Relaxed point defects in GeSSe (P21/c)

Each is one defect in a periodic cell, named by the atoms that it adds and removes. Nearby atoms may have rearranged, and its site needn't be the most stable one. Unless it was free, the lattice is the bulk crystal's, which may come from another functional.

One Se vacancy (Ge32S32Se31, charge +2), loosely relaxed in r2SCAN+rVV10:
95
Lattice="6.931 0 11.7737 7.1705 0 -11.7226 0 16.3042 0" pbc="T T T"
Se 7.755 13.352 -10.636
S 7.753 7.486 -9.519
Ge 5.974 13.71 -9.124
Ge 8.23 5.703 -8.279
S 6.09 15.735 -8.164
Ge 8.299 16.011 -8.198
S 5.912 12.185 -7.504
S 9.378 14.273 -7.286
Se 4.892 8.676 -7.074
Se 8.845 1.644 -6.91
Se 6.583 5.01 -6.779
Se 7.729 10.998 -4.806
Se 11.203 10.94 -4.714
Se 4.116 10.971 -4.712
Se 5.498 14.474 -4.73
S 4.886 1.846 -4.467
Se 9.166 7.674 -4.493
S 8.571 4 -4.287
S 8.211 0.508 -3.588
Ge 5.995 0.129 -3.505
S 4.609 5.293 -3.51
S 11.837 5.334 -3.274
Ge 2.407 5.69 -3.285
Ge 9.633 5.699 -3.267
Ge 5.953 10.674 -3.282
Ge 2.371 11.378 -3.155
Ge 9.421 11.379 -3.211
Ge 4.778 3.21 -2.723
Ge 8.323 2.527 -2.636
Ge 11.871 3.218 -2.557
Ge 4.715 13.83 -2.583
Ge 11.706 13.84 -2.529
Ge 8.226 8.299 -2.391
S 6.014 8.623 -2.383
S 2.508 13.468 -2.397
S 9.496 13.466 -2.439
S 5.91 12.172 -1.644
S 12.826 12.163 -1.536
S 2.254 10.025 -1.396
S 9.281 10.034 -1.439
Se 5.185 15.809 -1.36
Se 12.176 15.801 -1.284
Se 6.518 2.924 -1.164
Se 8.694 6.318 -1.181
Se 3.065 2.756 -1.149
Se 10.075 2.764 -1.083
Se 1.642 6.331 -1.134
Se 5.43 9.946 1.063
Se 4.03 13.401 1.088
Se 7.622 13.547 1.117
Se 12.069 9.862 1.232
Se 11.052 13.533 1.225
S 5.236 6.154 1.253
Se 2.027 0.41 1.406
Se 8.741 0.595 1.381
S 8.245 4.274 1.613
S 11.413 6.089 1.745
S 1.883 4.272 1.781
S 8.299 7.978 2.037
Ge 6.029 8.02 2.281
Ge 9.228 2.517 2.65
Ge 3.99 4.962 2.619
Ge 9.146 6.032 2.575
Ge 12.523 7.996 2.567
Ge 2.304 12.945 2.648
Ge 5.791 13.774 2.59
Ge 2.647 2.204 2.763
S 11.488 2.67 2.75
S 4.781 2.897 2.769
Ge 9.272 13.238 2.769
Ge 4.701 10.585 3.237
Ge 11.448 10.667 3.403
S 2.477 10.847 3.411
Ge 7.915 16.26 3.528
Ge 11.649 4.683 3.602
S 5.727 15.786 3.574
S 9.298 11.184 3.657
S 5.8 12.264 4.225
Se 5.358 8.635 4.463
S 9.127 14.635 4.493
Se 3.095 5.897 4.606
Se 8.268 1.968 4.733
Se 9.741 5.424 4.792
Se 7.585 11.04 7.044
Se 5.373 14.483 7.068
Se 8.878 7.682 7.292
S 4.822 1.892 7.389
S 8.141 4.028 7.572
Ge 5.87 0.124 8.314
S 8.086 0.483 8.258
Ge 5.794 10.687 8.542
Ge 8.141 2.505 9.196
Ge 8.071 8.313 9.438
S 5.86 8.667 9.506
Se 6.399 2.828 10.762

One Se vacancy (Ge32S32Se31, charge -2), loosely relaxed in r2SCAN+rVV10:
95
Lattice="6.931 0 11.7737 7.1705 0 -11.7226 0 16.3042 0" pbc="T T T"
Se 7.769 13.455 -10.683
S 8.219 4.161 -9.802
S 8.357 7.57 -9.282
Ge 6.196 7.911 -9.238
Ge 6.033 13.783 -9.111
Ge 8.34 16.164 -8.261
S 6.118 15.788 -8.138
Ge 8.687 5.608 -7.96
S 5.951 12.284 -7.483
S 9.415 14.39 -7.357
Se 5.266 8.621 -7.135
Se 8.919 1.732 -6.995
Se 6.39 5.38 -6.795
Se 7.718 10.983 -4.792
Se 4.104 10.91 -4.725
Se 11.174 10.882 -4.734
Se 5.446 14.517 -4.728
Se 9.02 7.621 -4.545
S 4.816 1.893 -4.398
S 8.332 3.998 -4.272
Ge 5.922 0.17 -3.48
S 8.136 0.509 -3.528
S 11.685 5.279 -3.451
S 4.569 5.31 -3.388
Ge 9.481 5.661 -3.302
Ge 5.933 10.669 -3.276
Ge 2.364 5.674 -3.243
Ge 2.366 11.342 -3.174
Ge 9.423 11.333 -3.203
Ge 8.209 2.544 -2.601
Ge 4.695 3.229 -2.618
Ge 11.789 3.219 -2.602
Ge 4.678 13.845 -2.586
Ge 11.707 13.823 -2.537
Ge 8.211 8.262 -2.395
S 2.476 13.438 -2.417
S 9.501 13.431 -2.447
S 6 8.651 -2.325
S 5.883 12.194 -1.656
S 12.83 12.138 -1.576
S 2.219 10.021 -1.4
S 9.306 9.989 -1.44
Se 5.101 15.818 -1.343
Se 12.116 15.795 -1.292
Se 8.688 6.309 -1.157
Se 2.948 2.828 -1.063
Se 10.005 2.799 -1.102
Se 6.438 2.89 -1.072
Se 1.585 6.33 -1.09
Se 13.46 2.891 -0.97
S 5.217 6.286 1.004
Se 5.55 10.064 1.048
Se 4.111 13.556 1.094
Se 7.694 13.419 1.165
Se 11.134 13.542 1.207
Se 1.88 0.508 1.306
Se 12.6 9.896 1.264
Se 8.994 0.516 1.432
S 11.85 6.305 1.601
S 8.211 4.13 1.685
Ge 6.018 7.987 2.122
S 4.534 2.99 2.317
S 8.21 7.687 2.398
Ge 2.386 2.523 2.52
S 11.605 2.872 2.562
Ge 2.336 13.074 2.585
Ge 5.877 13.738 2.639
Ge 9.41 2.528 2.666
Ge 9.406 13.076 2.755
Ge 4.27 5.259 2.904
Ge 4.606 10.544 3.156
S 2.398 10.954 3.23
Ge 8.024 5.646 3.337
Ge 11.733 4.97 3.39
Ge 11.762 10.556 3.359
S 9.543 10.986 3.5
Ge 8.145 16.172 3.543
S 5.937 15.755 3.602
S 5.707 12.208 4.235
Se 4.974 8.487 4.25
S 9.25 14.444 4.499
Se 6.11 5.406 4.621
Se 8.568 1.823 4.787
Se 9.832 5.317 4.806
Se 7.585 11.024 7.008
Se 5.372 14.483 7.066
Se 8.874 7.648 7.291
S 4.757 1.859 7.361
S 8.104 4.023 7.573
Ge 5.828 0.138 8.317
S 8.033 0.507 8.326
Ge 5.791 10.657 8.497
Ge 8.073 2.555 9.238
Ge 8.066 8.279 9.432
S 5.852 8.653 9.467

One Se vacancy (Ge32S32Se31, charge +1, atomic moments summing to 0.6 μB), loosely relaxed in r2SCAN+rVV10:
95
Lattice="6.931 0 11.7737 7.1705 0 -11.7226 0 16.3042 0" pbc="T T T"
Se 7.753 13.252 -10.585
S 8.081 4.025 -9.904
S 7.774 7.504 -9.543
Ge 5.644 8.001 -9.215
Ge 6 13.695 -9.068
Ge 8.147 5.628 -8.336
Ge 8.342 16.029 -8.21
S 6.13 15.689 -8.07
S 5.859 12.173 -7.456
S 9.442 14.289 -7.299
Se 4.921 8.669 -7.079
Se 8.907 1.662 -6.969
Se 6.527 5.387 -6.631
Se 7.728 10.992 -4.808
Se 4.106 10.943 -4.67
Se 11.225 10.897 -4.713
Se 5.454 14.488 -4.707
Se 9.108 7.629 -4.548
S 4.867 1.871 -4.406
S 8.492 3.963 -4.289
Ge 5.963 0.135 -3.472
S 8.178 0.488 -3.546
S 4.598 5.3 -3.41
S 11.797 5.286 -3.403
Ge 9.597 5.66 -3.322
Ge 5.966 10.674 -3.264
Ge 2.393 5.684 -3.22
Ge 9.438 11.354 -3.229
Ge 2.372 11.35 -3.105
Ge 11.838 3.185 -2.651
Ge 8.282 2.516 -2.616
Ge 4.746 3.21 -2.639
Ge 4.696 13.828 -2.558
S 9.509 13.445 -2.465
Ge 11.718 13.822 -2.537
Ge 8.248 8.274 -2.419
S 6.037 8.631 -2.354
S 2.493 13.442 -2.354
S 5.922 12.184 -1.636
S 9.321 10.002 -1.465
S 12.825 12.151 -1.525
S 2.236 10.017 -1.329
Se 5.146 15.807 -1.329
Se 12.176 15.792 -1.308
Se 8.737 6.302 -1.206
Se 2.988 2.775 -1.104
Se 10.079 2.759 -1.124
Se 6.503 2.899 -1.103
Se 1.612 6.298 -1.061
Se 5.533 9.981 1.071
Se 4.051 13.424 1.092
Se 7.66 13.58 1.112
Se 12.051 9.869 1.246
Se 1.866 0.409 1.342
S 5.761 6.123 1.347
Se 11.086 13.543 1.26
Se 8.912 0.614 1.446
S 8.41 4.229 1.635
S 11.483 6.051 1.814
Ge 3.814 5.245 2.071
S 8.512 8.045 2.093
S 4.409 3.074 2.223
Ge 6.233 8.074 2.269
Ge 2.311 2.384 2.57
Ge 9.241 6.038 2.591
Ge 5.823 13.801 2.582
Ge 2.348 12.932 2.667
Ge 9.381 2.523 2.75
Ge 9.29 13.242 2.779
S 11.628 2.682 2.963
Ge 4.782 10.585 3.242
Ge 11.427 10.645 3.417
S 2.556 10.83 3.415
S 5.775 15.831 3.523
Ge 7.968 16.274 3.538
S 9.277 11.184 3.654
Ge 11.708 4.73 3.756
S 5.849 12.297 4.224
Se 3.086 5.817 4.341
Se 5.458 8.635 4.441
S 9.134 14.621 4.516
Se 8.294 1.967 4.766
Se 9.712 5.415 4.833
Se 7.594 11.003 7.086
Se 5.404 14.446 7.064
S 4.79 1.827 7.32
Se 8.877 7.682 7.363
S 8.141 4.047 7.571
S 8.083 0.478 8.233
Ge 5.871 0.107 8.288
Ge 5.792 10.653 8.571
Ge 8.129 2.501 9.172
Ge 8.065 8.291 9.514
S 5.854 8.649 9.567
Se 6.341 2.801 10.686

One Se vacancy (Ge32S32Se31, charge -1, atomic moments summing to 0.7 μB), relaxed in r2SCAN+rVV10:
95
Lattice="6.931 0 11.7737 7.1705 0 -11.7226 0 16.3042 0" pbc="T T T"
Se 7.771 13.456 -10.674
S 8.362 7.644 -9.541
Ge 6.174 7.966 -9.367
Ge 5.997 13.759 -9.142
Ge 8.663 5.661 -8.406
Ge 8.249 16.165 -8.263
S 6.043 15.77 -8.18
S 5.954 12.268 -7.503
S 9.361 14.441 -7.331
Se 5.375 8.625 -7.205
Se 8.688 1.812 -7.038
Se 6.67 5.42 -6.944
Se 7.712 10.979 -4.771
Se 4.117 10.896 -4.73
Se 11.166 10.897 -4.715
Se 5.474 14.491 -4.716
Se 9.04 7.643 -4.482
S 4.847 1.867 -4.417
S 8.33 4.021 -4.234
Ge 5.946 0.148 -3.479
S 8.157 0.512 -3.522
S 4.602 5.298 -3.448
S 11.681 5.292 -3.406
Ge 2.393 5.672 -3.298
Ge 5.928 10.66 -3.256
Ge 9.48 5.674 -3.245
Ge 2.37 11.338 -3.188
Ge 9.414 11.347 -3.184
Ge 4.719 3.222 -2.655
Ge 8.227 2.537 -2.58
Ge 11.777 3.209 -2.618
Ge 4.682 13.83 -2.579
Ge 11.705 13.83 -2.551
S 2.479 13.434 -2.431
S 9.496 13.449 -2.446
Ge 8.208 8.277 -2.343
S 5.998 8.647 -2.286
S 5.867 12.175 -1.632
S 12.842 12.156 -1.584
S 2.23 10.007 -1.417
S 9.291 10.016 -1.407
Se 5.11 15.809 -1.346
Se 12.134 15.8 -1.307
Se 2.968 2.818 -1.111
Se 10.02 2.788 -1.082
Se 6.44 2.892 -1.076
Se 1.616 6.314 -1.146
Se 8.689 6.326 -1.099
Se 5.476 10.019 1.139
Se 4.089 13.559 1.127
Se 12.527 9.933 1.184
Se 7.679 13.387 1.16
Se 11.109 13.5 1.172
Se 1.855 0.487 1.307
S 4.916 6.275 1.297
Se 9.073 0.511 1.455
S 11.906 6.281 1.533
S 1.029 4.136 1.673
S 8.253 4.109 1.737
Ge 5.908 7.988 2.293
S 8.116 7.637 2.384
Ge 2.271 2.497 2.506
S 4.431 2.992 2.456
S 11.673 2.877 2.594
Ge 2.315 13.096 2.627
Ge 5.879 13.763 2.64
Ge 9.471 2.506 2.703
Ge 9.396 13.046 2.742
Ge 4.278 5.157 3.194
Ge 4.591 10.586 3.258
Ge 11.755 10.562 3.328
S 2.384 10.99 3.337
Ge 11.821 4.989 3.355
Ge 8.081 5.621 3.379
S 9.539 10.955 3.499
S 5.976 15.789 3.581
Ge 8.192 16.153 3.553
S 5.702 12.27 4.272
Se 4.977 8.563 4.43
S 9.263 14.403 4.496
Se 8.64 1.789 4.818
Se 6.18 5.354 4.755
Se 9.958 5.387 4.816
Se 7.584 11.022 7
Se 5.365 14.487 7.048
S 4.743 1.857 7.343
Se 8.881 7.656 7.259
S 8.139 4.012 7.53
Ge 5.832 0.138 8.295
S 8.042 0.498 8.279
Ge 5.795 10.664 8.499
Ge 8.089 2.541 9.191
Ge 8.07 8.277 9.405
S 5.858 8.655 9.467
Se 6.3 2.865 10.704

One Ge vacancy (Ge31S32Se32, charge -4), loosely relaxed in r2SCAN+rVV10:
95
Lattice="6.931 0 11.7737 7.1705 0 -11.7226 0 16.3042 0" pbc="T T T"
Se 7.755 13.404 -10.574
Ge 5.99 7.967 -9.261
S 8.189 7.609 -9.136
Ge 5.985 13.783 -9.056
Ge 8.258 5.523 -8.275
S 6.026 15.767 -8.063
Ge 8.265 16.16 -7.979
S 5.855 12.252 -7.442
Se 5.055 8.635 -7.162
S 9.27 14.304 -7.14
Se 6.485 5.09 -6.766
Se 8.677 1.701 -6.563
Se 5.088 14.436 -4.816
Se 4.106 10.951 -4.683
Se 11.209 10.975 -4.666
Se 7.748 11.182 -4.737
S 4.792 1.875 -4.543
Se 9.16 7.75 -4.48
S 8.177 0.204 -4.394
S 8.067 4.157 -4.43
Ge 6.084 0.138 -3.888
S 4.728 5.244 -3.403
S 11.54 5.223 -3.384
Ge 9.305 5.548 -3.41
Ge 2.544 5.603 -3.248
Ge 5.965 10.753 -3.244
Ge 2.408 11.433 -3.107
Ge 9.451 11.406 -3.12
Ge 4.932 3.1 -2.662
Ge 4.695 14.004 -2.552
Ge 11.493 3.156 -2.469
Ge 11.797 13.877 -2.489
Ge 8.271 8.278 -2.385
S 6.051 8.72 -2.349
S 9.59 13.486 -2.334
S 2.483 13.468 -2.246
S 5.849 12.253 -1.636
Se 5.476 16.031 -1.554
S 12.924 12.153 -1.547
S 2.263 10.014 -1.395
S 9.31 10.041 -1.382
Se 9.582 2.746 -1.327
Se 12.245 15.849 -1.278
Se 3.045 2.756 -1.176
Se 8.583 6.29 -1.209
Se 6.519 2.607 -1.146
Se 1.695 6.316 -1.118
Se 13.407 2.858 -1.044
Se 8.955 0.582 1.148
Se 7.648 13.433 1.073
Se 12.512 9.934 1.246
Se 5.498 9.978 1.185
Se 11.152 13.523 1.175
Se 4.037 13.573 1.154
S 8.329 4.261 1.515
S 4.859 6.311 1.467
S 11.821 6.317 1.503
Se 1.913 0.514 1.618
S 1.184 4.122 1.745
Ge 9.46 2.536 2.383
S 4.54 2.875 2.42
S 11.671 2.852 2.371
S 8.155 7.668 2.442
Ge 5.948 8.005 2.431
Ge 5.872 13.815 2.594
Ge 2.313 13.119 2.727
Ge 9.359 13.125 2.666
Ge 2.33 2.501 2.904
Ge 4.659 4.927 3.222
Ge 11.803 4.9 3.257
Ge 8.194 5.581 3.291
Ge 4.655 10.631 3.305
Ge 11.637 10.606 3.347
Ge 8.187 16.236 3.326
S 2.447 10.989 3.401
S 9.431 11.025 3.427
S 5.968 15.833 3.516
S 5.787 12.327 4.252
S 9.248 14.519 4.378
Se 8.655 1.889 4.548
Se 5.076 8.663 4.555
Se 2.967 5.284 4.847
Se 6.395 5.271 4.798
Se 9.989 5.277 4.767
Se 7.651 11.076 7.037
Se 5.4 14.499 7.094
Se 9.048 7.622 7.297
S 4.746 1.9 7.374
S 8.163 4.062 7.585
S 8.054 0.55 8.216
Ge 5.85 0.224 8.276
Ge 5.858 10.684 8.516
Ge 8.08 2.559 9.253
Ge 8.172 8.259 9.399
S 5.947 8.637 9.406

One Ge vacancy (Ge31S32Se32, charge -3, atomic moments summing to 0.6 μB), loosely relaxed in r2SCAN+rVV10:
95
Lattice="6.931 0 11.7737 7.1705 0 -11.7226 0 16.3042 0" pbc="T T T"
Se 7.751 13.4 -10.571
S 8.18 7.67 -9.33
Ge 5.967 7.977 -9.311
Ge 5.979 13.763 -9.055
Ge 8.267 5.607 -8.44
S 6.002 15.753 -8.071
Ge 8.234 16.176 -8.007
S 5.89 12.218 -7.454
Se 5.114 8.624 -7.181
S 9.257 14.344 -7.147
Se 6.505 5.253 -6.891
Se 8.642 1.73 -6.613
Se 5.105 14.394 -4.87
S 4.721 1.821 -4.69
Se 11.229 10.929 -4.653
Se 7.762 11.09 -4.722
Se 4.133 10.952 -4.648
S 8.164 0.198 -4.54
Se 9.024 7.624 -4.437
S 8.052 3.943 -4.065
Ge 6.073 0.138 -4.01
S 4.66 5.268 -3.625
S 11.503 5.2 -3.347
Ge 2.499 5.659 -3.345
Ge 9.276 5.513 -3.246
Ge 5.983 10.756 -3.204
Ge 9.471 11.39 -3.125
Ge 2.432 11.46 -3.083
Ge 4.895 3.136 -2.87
Ge 4.738 13.995 -2.607
Ge 11.557 3.131 -2.451
Ge 11.798 13.87 -2.487
S 9.59 13.477 -2.359
Ge 8.249 8.276 -2.319
S 6.044 8.755 -2.229
S 2.546 13.499 -2.214
Se 6.898 2.836 -1.766
Se 5.558 15.993 -1.666
S 5.914 12.311 -1.638
S 12.917 12.163 -1.524
S 2.294 10.041 -1.377
S 9.354 10.026 -1.383
Se 3.129 2.792 -1.268
Se 12.264 15.83 -1.266
Se 1.779 6.337 -1.167
Se 8.622 6.336 -1.074
Se 9.87 2.679 -1.03
Se 7.643 13.427 1.129
Se 12.404 9.931 1.216
Se 5.443 9.987 1.206
Se 11.117 13.5 1.213
Se 4.04 13.554 1.177
Se 9.004 0.507 1.298
S 4.786 6.312 1.487
S 11.818 6.262 1.517
Se 1.873 0.529 1.587
S 1.193 4.155 1.637
S 8.316 4.18 1.569
S 4.523 2.873 2.426
S 8.104 7.645 2.395
Ge 5.899 8.007 2.432
Ge 9.456 2.488 2.51
S 11.672 2.822 2.535
Ge 5.856 13.798 2.636
Ge 2.3 13.13 2.74
Ge 9.342 13.113 2.732
Ge 2.286 2.53 2.849
Ge 4.646 4.916 3.232
Ge 11.739 4.907 3.292
Ge 8.156 5.579 3.278
Ge 4.631 10.633 3.338
Ge 11.623 10.598 3.352
Ge 8.146 16.206 3.441
S 2.431 11.014 3.46
S 9.423 11.021 3.51
S 5.93 15.821 3.56
S 5.786 12.31 4.288
S 9.202 14.483 4.465
Se 8.587 1.874 4.649
Se 5.074 8.66 4.571
Se 6.371 5.277 4.801
Se 9.943 5.329 4.782
Se 2.897 5.358 4.782
Se 7.661 11.122 7.077
Se 5.415 14.493 7.099
Se 8.971 7.694 7.258
S 4.735 1.876 7.404
S 8.101 4.089 7.558
S 8.072 0.551 8.191
Ge 5.868 0.201 8.296
Ge 5.87 10.69 8.55
Ge 8.124 2.566 9.203
Ge 8.192 8.298 9.408
S 5.971 8.658 9.469
Se 6.312 2.843 10.68

One interstitial S atom (Ge32S33Se32, charge -2), loosely relaxed in r2SCAN+rVV10:
97
Lattice="6.931 0 11.7737 7.1705 0 -11.7226 0 16.3042 0" pbc="T T T"
S 6.809 9.415 -10.854
Ge 6.485 7.902 -9.272
Ge 5.992 13.812 -9.194
S 8.597 7.569 -8.674
Ge 8.38 16.112 -8.205
Ge 8.482 5.44 -8.061
S 6.166 15.775 -8.114
S 5.989 12.08 -7.805
Se 5.163 8.715 -7.483
S 9.429 14.327 -7.37
Se 8.978 1.705 -6.916
Se 6.583 5.02 -6.723
Se 4.297 10.987 -4.835
Se 5.584 14.471 -4.762
Se 8.029 10.887 -4.489
S 4.868 1.878 -4.394
S 8.398 4.128 -4.039
Se 9.096 7.876 -4.01
Ge 5.985 0.122 -3.5
S 8.191 0.549 -3.531
Ge 2.418 11.381 -3.46
Ge 2.398 5.706 -3.251
Ge 6.06 10.598 -3.292
S 4.61 5.302 -3.25
S 11.684 5.407 -2.968
Ge 9.463 5.808 -2.938
Ge 4.703 13.761 -2.662
Ge 4.719 3.175 -2.594
Ge 9.782 10.94 -2.611
S 2.484 13.462 -2.641
Ge 8.25 2.537 -2.504
S 5.709 8.537 -2.454
Ge 11.624 13.804 -2.529
Ge 11.787 3.262 -2.417
S 9.538 13.281 -2.132
Ge 7.883 8.299 -1.943
S 2.146 10.062 -1.679
S 5.799 12.118 -1.65
Se 5.119 15.75 -1.405
Se 1.367 6.467 -1.256
Se 12.207 15.78 -1.282
Se 2.974 2.696 -1.072
Se 10.019 2.688 -0.96
Se 6.431 2.797 -1.017
Se 8.45 6.259 -0.853
S 8.383 10.056 -0.76
Se 11.608 10.011 0.724
Se 4.031 13.484 0.968
Se 7.655 13.536 0.954
Se 0.584 13.554 0.978
Se 11.057 13.789 1.169
Se 5.462 9.982 1.251
Se 2.039 0.507 1.395
Se 8.941 0.574 1.4
S 12.404 6.135 1.529
S 4.839 6.298 1.629
S 1.44 4.166 1.842
S 8.308 4.195 1.756
S 8.158 7.723 2.442
Ge 5.833 13.809 2.445
S 4.79 2.844 2.538
S 11.645 2.811 2.528
Ge 5.927 8.062 2.539
Ge 2.299 13.051 2.528
Ge 9.285 13.21 2.625
Ge 2.586 2.422 2.68
Ge 9.425 2.497 2.692
Ge 11.475 10.621 3.019
Ge 11.926 4.884 3.309
Ge 4.574 10.676 3.348
S 2.339 10.96 3.282
Ge 4.825 4.922 3.371
Ge 8.292 5.712 3.378
S 9.337 11.121 3.418
S 5.803 15.871 3.364
Ge 8.005 16.221 3.482
S 5.609 12.478 4.202
S 9.03 14.468 4.441
Se 5.088 8.772 4.652
Se 8.553 1.816 4.793
Se 10.16 5.448 4.782
Se 6.539 5.366 4.924
Se 3.156 5.096 5.065
Se 4.037 11.279 6.611
Se 7.74 11.061 6.652
Se 5.079 14.617 7.012
Se 9.004 7.609 7.155
S 4.728 2.017 7.474
S 8.239 3.982 7.578
Ge 5.792 10.854 8.008
S 7.97 0.508 8.196
Ge 5.738 0.164 8.297
S 5.76 8.763 8.906
Ge 7.932 8.382 9.145
Ge 8.097 2.485 9.215
S 5.952 12.226 9.783
Se 6.388 2.839 10.808

One interstitial Se atom (Ge32S32Se33, charge -2), relaxed in r2SCAN+rVV10:
97
Lattice="6.931 0 11.7737 7.1705 0 -11.7226 0 16.3042 0" pbc="T T T"
Se 7.63 13.471 -10.79
Se 6.778 9.544 -10.629
Ge 5.884 13.765 -9.183
Ge 6.31 7.914 -8.956
S 6.068 15.836 -8.298
Ge 8.281 16.119 -8.326
S 8.314 7.453 -8.068
Ge 8.315 5.267 -7.912
S 5.818 12.196 -7.693
S 9.323 14.339 -7.457
Se 4.858 8.761 -7.346
Se 8.943 1.651 -6.987
Se 6.449 4.561 -6.651
Se 4.088 10.993 -5.067
Se 7.648 10.959 -4.901
Se 11.057 10.971 -4.797
Se 5.799 14.489 -4.825
S 5.069 1.808 -4.451
Se 9.067 7.616 -4.424
S 8.419 4.019 -4.037
Ge 2.307 11.575 -3.635
Ge 6.16 0.107 -3.497
S 4.676 5.207 -3.532
Ge 5.778 10.632 -3.481
S 8.365 0.51 -3.394
Ge 9.293 11.362 -3.263
S 11.718 5.415 -3.072
Ge 9.499 5.733 -3.069
Ge 2.42 5.608 -2.983
S 2.513 13.698 -2.948
Ge 4.732 13.841 -2.8
Ge 4.816 3.192 -2.711
Ge 11.568 13.85 -2.607
S 5.844 8.613 -2.506
S 9.358 13.46 -2.502
Ge 8.311 2.512 -2.409
Ge 11.829 3.285 -2.43
Ge 8.062 8.32 -2.391
S 5.704 12.088 -1.802
S 2.152 10.476 -1.734
S 12.74 12.169 -1.702
S 9.109 10.076 -1.458
Se 5.203 15.721 -1.435
Se 12.023 15.792 -1.316
Se 3.032 2.66 -1.23
Se 6.436 2.78 -1.017
Se 8.523 6.439 -1.023
Se 10.077 2.836 -0.901
Se 1.847 7.046 -0.692
Se 1.883 8.938 0.842
Se 3.914 13.391 0.937
Se 7.537 13.473 1.008
Se 5.364 9.909 1.158
Se 10.926 13.661 1.175
Se 2 0.526 1.299
Se 8.787 0.569 1.335
S 4.715 6.264 1.632
S 8.177 4.24 1.711
S 12.379 6.128 1.694
S 1.393 4.205 1.856
S 8.064 7.722 2.449
Ge 5.69 13.78 2.426
S 4.744 2.819 2.494
S 11.474 2.758 2.493
Ge 5.842 8.005 2.49
Ge 2.156 13.02 2.486
Ge 2.535 2.421 2.62
Ge 9.257 2.5 2.628
Ge 9.174 13.094 2.695
Ge 11.481 10.613 2.764
Ge 4.486 10.627 3.251
Ge 11.818 4.788 3.371
Ge 4.742 4.876 3.375
Ge 8.214 5.697 3.385
S 2.275 10.968 3.368
S 5.669 15.815 3.359
Ge 7.883 16.205 3.432
S 9.279 11.107 3.574
S 5.571 12.373 4.137
S 8.935 14.502 4.415
Se 4.96 8.716 4.577
Se 8.353 1.833 4.723
Se 10.045 5.402 4.815
Se 6.442 5.379 4.924
Se 3.096 4.917 5.096
Se 7.424 11.303 6.669
Se 5.14 14.612 6.987
Se 9.127 7.589 7.314
S 4.643 2.006 7.469
S 8.23 3.987 7.458
S 7.908 0.473 8.2
Ge 5.699 0.199 8.297
Ge 5.799 10.764 8.3
Ge 8.12 2.533 9.072
S 5.985 8.73 9.152
Ge 8.252 8.516 9.285
Se 6.452 2.888 10.745

One interstitial Se atom (Ge32S32Se33, charge -1, atomic moments summing to 0.6 μB), relaxed in r2SCAN+rVV10:
97
Lattice="6.931 0 11.7737 7.1705 0 -11.7226 0 16.3042 0" pbc="T T T"
Se 6.878 9.307 -10.758
Se 7.675 13.406 -10.779
Ge 5.933 13.726 -9.178
Ge 6.237 7.818 -8.968
S 6.133 15.778 -8.265
Ge 8.344 16.052 -8.309
Ge 8.308 5.222 -7.883
S 8.192 7.411 -7.949
S 5.841 12.127 -7.72
Se 4.758 8.758 -7.458
S 9.391 14.273 -7.435
Se 8.998 1.588 -6.973
Se 6.441 4.439 -6.677
Se 4.111 11.071 -5.036
Se 7.688 11.061 -4.911
Se 11.081 11.059 -4.834
Se 5.594 14.604 -4.793
Se 9.091 7.699 -4.418
S 4.848 1.931 -4.346
S 8.352 4.122 -4.032
Ge 5.989 0.207 -3.458
Ge 5.834 10.731 -3.48
Ge 2.344 11.529 -3.541
S 8.196 0.603 -3.441
S 4.686 5.361 -3.376
Ge 2.479 5.757 -3.323
Ge 9.338 11.453 -3.277
S 11.7 5.438 -3.101
Ge 9.491 5.804 -3.074
S 2.45 13.621 -2.748
Ge 4.663 13.901 -2.721
Ge 4.742 3.28 -2.584
Ge 11.641 13.911 -2.593
S 5.897 8.717 -2.498
S 9.428 13.554 -2.529
Ge 8.242 2.59 -2.432
Ge 11.791 3.316 -2.436
Ge 8.113 8.409 -2.376
S 5.753 12.176 -1.793
S 2.206 10.262 -1.714
S 12.78 12.191 -1.703
S 9.162 10.172 -1.465
Se 5.103 15.804 -1.374
Se 12.075 15.845 -1.285
Se 1.618 6.57 -1.209
Se 2.98 2.898 -1.045
Se 6.416 2.898 -0.971
Se 8.56 6.521 -1.012
Se 10.028 2.834 -0.935
Se 13.532 2.965 -0.893
Se 1.86 8.541 0.8
Se 3.953 13.333 0.944
Se 7.552 13.503 0.981
Se 5.414 9.87 1.159
Se 10.984 13.705 1.159
Se 2.035 0.477 1.309
Se 8.698 0.548 1.303
S 4.78 6.241 1.624
S 8.175 4.248 1.702
S 12.358 6.016 1.693
S 1.413 4.18 1.881
Ge 5.718 13.743 2.435
S 11.429 2.658 2.451
S 4.752 2.802 2.496
S 8.127 7.705 2.524
Ge 5.904 7.981 2.499
Ge 2.201 12.961 2.499
Ge 2.552 2.376 2.631
Ge 9.207 2.465 2.592
Ge 9.211 13.111 2.639
Ge 11.502 10.619 2.661
Ge 4.54 10.579 3.254
S 2.326 10.891 3.336
Ge 11.807 4.662 3.354
Ge 4.733 4.857 3.37
Ge 8.215 5.661 3.41
S 9.312 11.093 3.45
S 5.653 15.77 3.382
Ge 7.858 16.172 3.422
S 5.64 12.317 4.134
S 8.968 14.491 4.385
Se 5.002 8.67 4.584
Se 8.323 1.815 4.695
Se 10.057 5.303 4.82
Se 6.432 5.338 4.931
Se 3.107 4.921 5.106
Se 7.508 11.231 6.706
Se 5.297 14.658 7.025
Se 9.049 7.691 7.119
S 4.737 2.043 7.467
S 8.207 4.059 7.571
Ge 5.785 0.253 8.348
S 8.002 0.593 8.336
Ge 5.793 10.819 8.274
S 5.901 8.748 9.092
Ge 8.122 8.464 9.177
Ge 8.097 2.622 9.262
